Relaxed crystal structures

AlTi3N4 (Pm-3m), relaxed in r2SCAN+rVV10:
{"group": "Pm-3m", "cell": {"a": 4.194}, "sites": [["Al", "1a", 0, 0, 0], ["Ti", "3c", 0, 0.5, 0.5], ["N", "1b", 0.5, 0.5, 0.5], ["N", "3d", 0.5, 0, 0]]}

AlZr3N4 (Pm-3m), relaxed in r2SCAN+rVV10:
{"group": "Pm-3m", "cell": {"a": 4.511}, "sites": [["Al", "1a", 0, 0, 0], ["Zr", "3c", 0, 0.5, 0.5], ["N", "1b", 0.5, 0.5, 0.5], ["N", "3d", 0.5, 0, 0]]}

GaZr3N4 (Pm-3m), relaxed in r2SCAN+rVV10:
{"group": "Pm-3m", "cell": {"a": 4.549}, "sites": [["Ga", "1a", 0, 0, 0], ["Zr", "3c", 0, 0.5, 0.5], ["N", "1b", 0.5, 0.5, 0.5], ["N", "3d", 0.5, 0, 0]]}

AlHf3N4 (Pm-3m), relaxed in r2SCAN+rVV10:
{"group": "Pm-3m", "cell": {"a": 4.459}, "sites": [["Al", "1a", 0, 0, 0], ["Hf", "3c", 0, 0.5, 0.5], ["N", "1b", 0.5, 0.5, 0.5], ["N", "3d", 0.5, 0, 0]]}

GaTi3N4 (Pm-3m), relaxed in r2SCAN+rVV10:
{"group": "Pm-3m", "cell": {"a": 4.238}, "sites": [["Ga", "1a", 0, 0, 0], ["Ti", "3c", 0, 0.5, 0.5], ["N", "1b", 0.5, 0.5, 0.5], ["N", "3d", 0.5, 0, 0]]}

Sc3GaN4 (Pm-3m), relaxed in r2SCAN+rVV10:
{"group": "Pm-3m", "cell": {"a": 4.437}, "sites": [["Ga", "1a", 0, 0, 0], ["Sc", "3c", 0, 0.5, 0.5], ["N", "1b", 0.5, 0.5, 0.5], ["N", "3d", 0.5, 0, 0]]}

GaHf3N4 (Pm-3m), relaxed in r2SCAN+rVV10:
{"group": "Pm-3m", "cell": {"a": 4.499}, "sites": [["Ga", "1a", 0, 0, 0], ["Hf", "3c", 0, 0.5, 0.5], ["N", "1b", 0.5, 0.5, 0.5], ["N", "3d", 0.5, 0, 0]]}
